Relaxed structures from a DFT study of the reaction AsH3(g) → AsH2* + H* (dissociative adsorption) at the two atoms of one dimer (bare Ge and bare Ge) on clean Ge(001)-2×1, strained by −1.5% in its plane

They can include metastable forms and reference structures, such as a clean host or a free molecule. Learned potentials proposed many of the starting structures, and made any amorphous part.

A slab (Ge112H32), relaxed in r2SCAN+rVV10 with the first 64 atoms held:
144
Lattice="15.761 0 0 0 15.761 0 0 0 22.5" pbc="T T F"
H 1.97 0.81 6
H 5.91 0.81 6
H 9.851 0.81 6
H 13.791 0.81 6
H 1.97 3.13 6
H 5.91 3.13 6
H 9.851 3.13 6
H 13.791 3.13 6
H 1.97 4.751 6
H 5.91 4.751 6
H 9.851 4.751 6
H 13.791 4.751 6
H 1.97 7.07 6
H 5.91 7.07 6
H 9.851 7.07 6
H 13.791 7.07 6
H 1.97 8.691 6
H 5.91 8.691 6
H 9.851 8.691 6
H 13.791 8.691 6
H 1.97 11.01 6
H 5.91 11.01 6
H 9.851 11.01 6
H 13.791 11.01 6
H 1.97 12.631 6
H 5.91 12.631 6
H 9.851 12.631 6
H 13.791 12.631 6
H 1.97 14.951 6
H 5.91 14.951 6
H 9.851 14.951 6
H 13.791 14.951 6
Ge 1.97 1.97 7.013
Ge 5.91 1.97 7.013
Ge 9.851 1.97 7.013
Ge 13.791 1.97 7.013
Ge 1.97 5.91 7.013
Ge 5.91 5.91 7.013
Ge 9.851 5.91 7.013
Ge 13.791 5.91 7.013
Ge 1.97 9.851 7.013
Ge 5.91 9.851 7.013
Ge 9.851 9.851 7.013
Ge 13.791 9.851 7.013
Ge 1.97 13.791 7.013
Ge 5.91 13.791 7.013
Ge 9.851 13.791 7.013
Ge 13.791 13.791 7.013
Ge 0 1.97 8.442
Ge 3.94 1.97 8.442
Ge 7.88 1.97 8.442
Ge 11.821 1.97 8.442
Ge 0 5.91 8.442
Ge 3.94 5.91 8.442
Ge 7.88 5.91 8.442
Ge 11.821 5.91 8.442
Ge 0 9.851 8.442
Ge 3.94 9.851 8.442
Ge 7.88 9.851 8.442
Ge 11.821 9.851 8.442
Ge 0 13.791 8.442
Ge 3.94 13.791 8.442
Ge 7.88 13.791 8.442
Ge 11.821 13.791 8.442
Ge 4.002 0 9.869
Ge 7.868 0 9.866
Ge 11.882 0 9.869
Ge 15.748 0 9.866
Ge 3.953 3.94 9.865
Ge 7.819 3.94 9.869
Ge 11.834 3.94 9.866
Ge 15.699 3.941 9.869
Ge 4.002 7.88 9.869
Ge 7.868 7.881 9.865
Ge 11.883 7.88 9.869
Ge 15.748 7.881 9.866
Ge 3.953 11.821 9.866
Ge 7.819 11.821 9.869
Ge 11.834 11.82 9.865
Ge 15.699 11.821 9.869
Ge 1.998 0.001 11.209
Ge 9.878 -0.001 11.209
Ge 1.943 3.94 11.208
Ge 9.823 3.937 11.209
Ge 1.998 7.881 11.209
Ge 9.878 7.88 11.208
Ge 1.943 11.821 11.209
Ge 9.823 11.818 11.208
Ge 5.942 0 11.382
Ge 13.823 0 11.382
Ge 5.879 3.941 11.382
Ge 13.759 3.941 11.382
Ge 5.942 7.881 11.382
Ge 13.823 7.881 11.382
Ge 5.879 11.822 11.382
Ge 13.759 11.821 11.382
Ge 1.97 1.971 12.615
Ge 9.851 1.968 12.617
Ge 1.97 5.91 12.614
Ge 9.852 5.909 12.613
Ge 9.851 9.849 12.616
Ge 1.97 9.851 12.616
Ge 1.97 13.791 12.614
Ge 9.851 13.788 12.613
Ge 5.91 1.971 12.854
Ge 13.791 1.97 12.854
Ge 5.911 5.911 12.855
Ge 13.791 5.911 12.856
Ge 5.91 9.851 12.854
Ge 13.791 9.851 12.854
Ge 5.911 13.792 12.856
Ge 13.791 13.791 12.856
Ge 3.863 1.838 14.215
Ge 11.744 1.839 14.216
Ge 0.077 2.103 14.215
Ge 7.956 2.106 14.217
Ge 0.078 5.774 14.215
Ge 7.959 5.777 14.213
Ge 3.862 6.047 14.214
Ge 11.743 6.048 14.214
Ge 3.864 9.719 14.215
Ge 11.744 9.72 14.215
Ge 0.077 9.983 14.215
Ge 7.957 9.987 14.215
Ge 0.078 13.654 14.215
Ge 7.961 13.658 14.213
Ge 3.863 13.928 14.215
Ge 11.743 13.928 14.214
Ge 8.862 0.003 15.014
Ge 2.96 3.943 15.015
Ge 10.84 3.944 15.015
Ge 0.981 7.879 15.014
Ge 8.861 7.882 15.014
Ge 2.96 11.823 15.015
Ge 10.84 11.824 15.015
Ge 0.981 15.759 15.015
Ge 3.358 0.002 15.857
Ge 11.239 0.003 15.857
Ge 0.583 3.938 15.857
Ge 8.463 3.942 15.857
Ge 3.358 7.883 15.856
Ge 11.238 7.883 15.856
Ge 0.584 11.819 15.857
Ge 8.463 11.823 15.856

A slab (Ge112H32), relaxed in r2SCAN+rVV10 with the first 64 atoms held:
144
Lattice="15.761 0 0 0 15.761 0 0 0 25" pbc="T T F"
H 1.97 0.81 6
H 5.91 0.81 6
H 9.851 0.81 6
H 13.791 0.81 6
H 1.97 3.13 6
H 5.91 3.13 6
H 9.851 3.13 6
H 13.791 3.13 6
H 1.97 4.751 6
H 5.91 4.751 6
H 9.851 4.751 6
H 13.791 4.751 6
H 1.97 7.07 6
H 5.91 7.07 6
H 9.851 7.07 6
H 13.791 7.07 6
H 1.97 8.691 6
H 5.91 8.691 6
H 9.851 8.691 6
H 13.791 8.691 6
H 1.97 11.01 6
H 5.91 11.01 6
H 9.851 11.01 6
H 13.791 11.01 6
H 1.97 12.631 6
H 5.91 12.631 6
H 9.851 12.631 6
H 13.791 12.631 6
H 1.97 14.951 6
H 5.91 14.951 6
H 9.851 14.951 6
H 13.791 14.951 6
Ge 1.97 1.97 7.013
Ge 5.91 1.97 7.013
Ge 9.851 1.97 7.013
Ge 13.791 1.97 7.013
Ge 1.97 5.91 7.013
Ge 5.91 5.91 7.013
Ge 9.851 5.91 7.013
Ge 13.791 5.91 7.013
Ge 1.97 9.851 7.013
Ge 5.91 9.851 7.013
Ge 9.851 9.851 7.013
Ge 13.791 9.851 7.013
Ge 1.97 13.791 7.013
Ge 5.91 13.791 7.013
Ge 9.851 13.791 7.013
Ge 13.791 13.791 7.013
Ge 0 1.97 8.442
Ge 3.94 1.97 8.442
Ge 7.88 1.97 8.442
Ge 11.821 1.97 8.442
Ge 0 5.91 8.442
Ge 3.94 5.91 8.442
Ge 7.88 5.91 8.442
Ge 11.821 5.91 8.442
Ge 0 9.851 8.442
Ge 3.94 9.851 8.442
Ge 7.88 9.851 8.442
Ge 11.821 9.851 8.442
Ge 0 13.791 8.442
Ge 3.94 13.791 8.442
Ge 7.88 13.791 8.442
Ge 11.821 13.791 8.442
Ge 4.003 0 9.869
Ge 7.868 0 9.866
Ge 11.883 0 9.869
Ge 15.749 0 9.865
Ge 3.953 3.94 9.865
Ge 7.818 3.94 9.869
Ge 11.833 3.94 9.866
Ge 15.699 3.941 9.869
Ge 4.003 7.88 9.869
Ge 7.868 7.881 9.865
Ge 11.883 7.88 9.869
Ge 15.749 7.881 9.865
Ge 3.953 11.821 9.866
Ge 7.818 11.821 9.869
Ge 11.834 11.82 9.865
Ge 15.699 11.821 9.869
Ge 1.999 0.001 11.208
Ge 1.942 3.941 11.208
Ge 9.822 3.936 11.209
Ge 1.999 7.882 11.208
Ge 9.879 7.879 11.208
Ge 1.942 11.821 11.208
Ge 9.823 11.817 11.208
Ge 9.879 15.759 11.208
Ge 5.943 0 11.382
Ge 13.823 0.001 11.381
Ge 5.878 3.941 11.382
Ge 13.759 3.941 11.383
Ge 5.943 7.881 11.382
Ge 13.824 7.88 11.382
Ge 5.878 11.822 11.382
Ge 13.759 11.821 11.382
Ge 1.97 1.971 12.615
Ge 9.851 1.966 12.618
Ge 1.97 5.911 12.614
Ge 9.852 5.907 12.613
Ge 9.85 9.848 12.617
Ge 1.97 9.852 12.616
Ge 1.971 13.792 12.615
Ge 9.85 13.787 12.613
Ge 5.91 1.971 12.854
Ge 13.791 1.97 12.854
Ge 5.91 5.911 12.855
Ge 13.792 5.911 12.856
Ge 13.792 9.85 12.854
Ge 5.91 9.852 12.854
Ge 5.911 13.792 12.857
Ge 13.791 13.792 12.854
Ge 3.863 1.838 14.215
Ge 11.745 1.839 14.216
Ge 0.078 2.103 14.214
Ge 7.955 2.107 14.218
Ge 0.079 5.774 14.215
Ge 7.959 5.778 14.212
Ge 3.862 6.047 14.214
Ge 11.743 6.047 14.215
Ge 3.863 9.72 14.215
Ge 11.745 9.719 14.215
Ge 0.077 9.982 14.215
Ge 7.956 9.99 14.216
Ge 0.077 13.654 14.215
Ge 7.961 13.659 14.213
Ge 3.863 13.926 14.216
Ge 11.743 13.93 14.213
Ge 8.862 0.004 15.016
Ge 2.96 3.942 15.016
Ge 10.842 3.943 15.017
Ge 0.983 7.879 15.016
Ge 8.858 7.884 15.013
Ge 2.958 11.822 15.019
Ge 10.843 11.825 15.014
Ge 0.98 15.758 15.015
Ge 3.359 0.002 15.857
Ge 11.24 0.003 15.857
Ge 0.581 3.938 15.857
Ge 8.462 3.944 15.857
Ge 3.362 7.882 15.856
Ge 11.237 7.883 15.856
Ge 0.578 11.818 15.857
Ge 8.465 11.825 15.858

A slab (AsGe112H35), relaxed in r2SCAN+rVV10 with the first 64 atoms held:
148
Lattice="15.761 0 0 0 15.761 0 0 0 25" pbc="T T F"
H 1.97 0.81 6
H 5.91 0.81 6
H 9.851 0.81 6
H 13.791 0.81 6
H 1.97 3.13 6
H 5.91 3.13 6
H 9.851 3.13 6
H 13.791 3.13 6
H 1.97 4.751 6
H 5.91 4.751 6
H 9.851 4.751 6
H 13.791 4.751 6
H 1.97 7.07 6
H 5.91 7.07 6
H 9.851 7.07 6
H 13.791 7.07 6
H 1.97 8.691 6
H 5.91 8.691 6
H 9.851 8.691 6
H 13.791 8.691 6
H 1.97 11.01 6
H 5.91 11.01 6
H 9.851 11.01 6
H 13.791 11.01 6
H 1.97 12.631 6
H 5.91 12.631 6
H 9.851 12.631 6
H 13.791 12.631 6
H 1.97 14.951 6
H 5.91 14.951 6
H 9.851 14.951 6
H 13.791 14.951 6
Ge 1.97 1.97 7.013
Ge 5.91 1.97 7.013
Ge 9.851 1.97 7.013
Ge 13.791 1.97 7.013
Ge 1.97 5.91 7.013
Ge 5.91 5.91 7.013
Ge 9.851 5.91 7.013
Ge 13.791 5.91 7.013
Ge 1.97 9.851 7.013
Ge 5.91 9.851 7.013
Ge 9.851 9.851 7.013
Ge 13.791 9.851 7.013
Ge 1.97 13.791 7.013
Ge 5.91 13.791 7.013
Ge 9.851 13.791 7.013
Ge 13.791 13.791 7.013
Ge 0 1.97 8.442
Ge 3.94 1.97 8.442
Ge 7.88 1.97 8.442
Ge 11.821 1.97 8.442
Ge 0 5.91 8.442
Ge 3.94 5.91 8.442
Ge 7.88 5.91 8.442
Ge 11.821 5.91 8.442
Ge 0 9.851 8.442
Ge 3.94 9.851 8.442
Ge 7.88 9.851 8.442
Ge 11.821 9.851 8.442
Ge 0 13.791 8.442
Ge 3.94 13.791 8.442
Ge 7.88 13.791 8.442
Ge 11.821 13.791 8.442
Ge 4.002 0.001 9.871
Ge 11.875 0 9.871
Ge 15.746 0 9.866
Ge 3.958 3.94 9.866
Ge 7.824 3.94 9.867
Ge 11.834 3.94 9.864
Ge 15.701 3.941 9.868
Ge 4.002 7.88 9.871
Ge 7.863 7.884 9.861
Ge 11.875 7.88 9.871
Ge 15.746 7.881 9.866
Ge 3.956 11.82 9.867
Ge 7.823 11.821 9.87
Ge 11.833 11.82 9.866
Ge 15.7 11.821 9.87
Ge 7.863 15.758 9.861
Ge 1.996 0 11.209
Ge 1.945 3.939 11.207
Ge 9.825 3.938 11.208
Ge 1.996 7.881 11.21
Ge 9.864 7.882 11.208
Ge 1.944 11.82 11.209
Ge 9.826 11.819 11.214
Ge 9.864 15.759 11.208
Ge 5.945 0.002 11.385
Ge 13.82 0 11.381
Ge 5.885 3.941 11.381
Ge 13.762 3.94 11.379
Ge 5.945 7.878 11.385
Ge 13.82 7.881 11.381
Ge 5.883 11.821 11.384
Ge 13.759 11.821 11.384
Ge 1.975 1.972 12.617
Ge 9.854 1.962 12.603
Ge 1.975 5.908 12.615
Ge 9.854 5.916 12.599
Ge 9.852 9.849 12.62
Ge 1.972 9.851 12.618
Ge 1.973 13.791 12.615
Ge 9.852 13.79 12.617
Ge 5.932 1.974 12.858
Ge 13.789 1.97 12.851
Ge 5.933 5.907 12.859
Ge 13.789 5.91 12.853
Ge 13.79 9.85 12.856
Ge 5.919 9.85 12.856
Ge 5.919 13.791 12.857
Ge 13.791 13.792 12.857
Ge 3.874 1.835 14.21
Ge 11.718 1.841 14.171
Ge 0.077 2.096 14.211
Ge 7.981 2.123 14.223
Ge 0.079 5.781 14.21
Ge 7.984 5.76 14.221
Ge 3.873 6.05 14.21
Ge 11.717 6.044 14.168
Ge 3.869 9.721 14.214
Ge 11.745 9.717 14.22
Ge 0.077 9.983 14.217
Ge 7.964 9.984 14.225
Ge 0.08 13.656 14.216
Ge 7.967 13.658 14.223
Ge 3.868 13.925 14.213
Ge 11.744 13.928 14.219
Ge 8.87 0.008 15.008
Ge 2.983 3.943 15.018
Ge 0.987 7.882 15.017
Ge 8.871 7.876 15.009
Ge 2.963 11.823 15.017
Ge 10.842 11.822 15.024
Ge 0.988 15.758 15.019
Ge 10.949 3.943 15.185
Ge 11.246 0.019 15.835
Ge 0.599 3.94 15.835
Ge 11.247 7.863 15.835
Ge 3.371 0.002 15.853
Ge 8.472 3.942 15.902
Ge 3.368 7.882 15.853
Ge 0.586 11.82 15.856
Ge 8.465 11.822 15.863
H 13.831 3.955 17.056
As 12.337 3.933 17.295
H 12.237 2.757 18.223
H 12.21 5.054 18.285

A slab (AsGe112H35), relaxed in r2SCAN+rVV10 with the first 64 atoms held:
148
Lattice="15.761 0 0 0 15.761 0 0 0 25" pbc="T T F"
H 1.97 0.81 6
H 5.91 0.81 6
H 9.851 0.81 6
H 13.791 0.81 6
H 1.97 3.13 6
H 5.91 3.13 6
H 9.851 3.13 6
H 13.791 3.13 6
H 1.97 4.751 6
H 5.91 4.751 6
H 9.851 4.751 6
H 13.791 4.751 6
H 1.97 7.07 6
H 5.91 7.07 6
H 9.851 7.07 6
H 13.791 7.07 6
H 1.97 8.691 6
H 5.91 8.691 6
H 9.851 8.691 6
H 13.791 8.691 6
H 1.97 11.01 6
H 5.91 11.01 6
H 9.851 11.01 6
H 13.791 11.01 6
H 1.97 12.631 6
H 5.91 12.631 6
H 9.851 12.631 6
H 13.791 12.631 6
H 1.97 14.951 6
H 5.91 14.951 6
H 9.851 14.951 6
H 13.791 14.951 6
Ge 1.97 1.97 7.013
Ge 5.91 1.97 7.013
Ge 9.851 1.97 7.013
Ge 13.791 1.97 7.013
Ge 1.97 5.91 7.013
Ge 5.91 5.91 7.013
Ge 9.851 5.91 7.013
Ge 13.791 5.91 7.013
Ge 1.97 9.851 7.013
Ge 5.91 9.851 7.013
Ge 9.851 9.851 7.013
Ge 13.791 9.851 7.013
Ge 1.97 13.791 7.013
Ge 5.91 13.791 7.013
Ge 9.851 13.791 7.013
Ge 13.791 13.791 7.013
Ge 0 1.97 8.442
Ge 3.94 1.97 8.442
Ge 7.88 1.97 8.442
Ge 11.821 1.97 8.442
Ge 0 5.91 8.442
Ge 3.94 5.91 8.442
Ge 7.88 5.91 8.442
Ge 11.821 5.91 8.442
Ge 0 9.851 8.442
Ge 3.94 9.851 8.442
Ge 7.88 9.851 8.442
Ge 11.821 9.851 8.442
Ge 0 13.791 8.442
Ge 3.94 13.791 8.442
Ge 7.88 13.791 8.442
Ge 11.821 13.791 8.442
Ge 4.002 0 9.869
Ge 7.868 0 9.866
Ge 11.88 0 9.87
Ge 15.746 0 9.866
Ge 3.953 3.94 9.866
Ge 7.821 3.941 9.87
Ge 11.836 3.937 9.862
Ge 15.699 3.941 9.87
Ge 4.001 7.881 9.868
Ge 7.867 7.881 9.864
Ge 11.882 7.88 9.865
Ge 15.747 7.881 9.866
Ge 3.954 11.82 9.866
Ge 7.821 11.82 9.872
Ge 11.835 11.823 9.861
Ge 15.699 11.82 9.87
Ge 1.997 0 11.208
Ge 9.876 0 11.213
Ge 1.943 3.941 11.21
Ge 9.83 3.936 11.206
Ge 1.998 7.882 11.209
Ge 9.879 7.882 11.202
Ge 1.943 11.819 11.21
Ge 9.831 11.823 11.206
Ge 13.82 0.001 11.383
Ge 5.878 3.942 11.384
Ge 13.756 3.94 11.381
Ge 5.94 7.882 11.381
Ge 13.82 7.879 11.38
Ge 5.879 11.819 11.385
Ge 13.756 11.822 11.38
Ge 5.942 15.759 11.384
Ge 1.968 1.969 12.616
Ge 9.847 1.97 12.62
Ge 1.967 5.913 12.618
Ge 9.85 5.908 12.598
Ge 1.968 9.85 12.621
Ge 9.852 9.854 12.603
Ge 1.968 13.79 12.614
Ge 9.848 13.79 12.618
Ge 13.777 9.85 12.849
Ge 5.91 1.97 12.854
Ge 13.785 1.971 12.856
Ge 5.909 5.915 12.856
Ge 13.777 5.909 12.853
Ge 5.909 9.848 12.858
Ge 5.909 13.789 12.859
Ge 13.785 13.791 12.855
Ge 3.863 1.835 14.214
Ge 11.739 1.839 14.222
Ge 0.073 2.102 14.215
Ge 7.953 2.104 14.221
Ge 0.066 5.769 14.21
Ge 7.977 5.779 14.178
Ge 3.861 6.047 14.22
Ge 11.728 6.056 14.214
Ge 3.861 9.719 14.225
Ge 11.732 9.707 14.215
Ge 0.063 9.988 14.208
Ge 7.978 9.982 14.182
Ge 0.073 13.656 14.211
Ge 7.957 13.653 14.221
Ge 3.859 13.924 14.216
Ge 11.738 13.926 14.219
Ge 8.859 -0.001 15.024
Ge 2.96 3.939 15.015
Ge 10.83 3.947 15.01
Ge 0.949 7.879 15.009
Ge 2.95 11.823 15.022
Ge 10.839 11.816 15.014
Ge 0.977 15.759 15.016
Ge 8.813 7.88 15.093
Ge 8.452 3.96 15.841
Ge 8.459 11.801 15.843
Ge 3.356 0.001 15.857
Ge 11.239 0.001 15.86
Ge 0.581 3.938 15.854
Ge 3.319 7.881 15.851
Ge 11.251 7.881 15.884
Ge 0.564 11.819 15.854
H 6.303 6.779 16.779
H 6.311 8.963 16.775
H 8.202 7.863 17.097
As 6.771 7.871 17.721
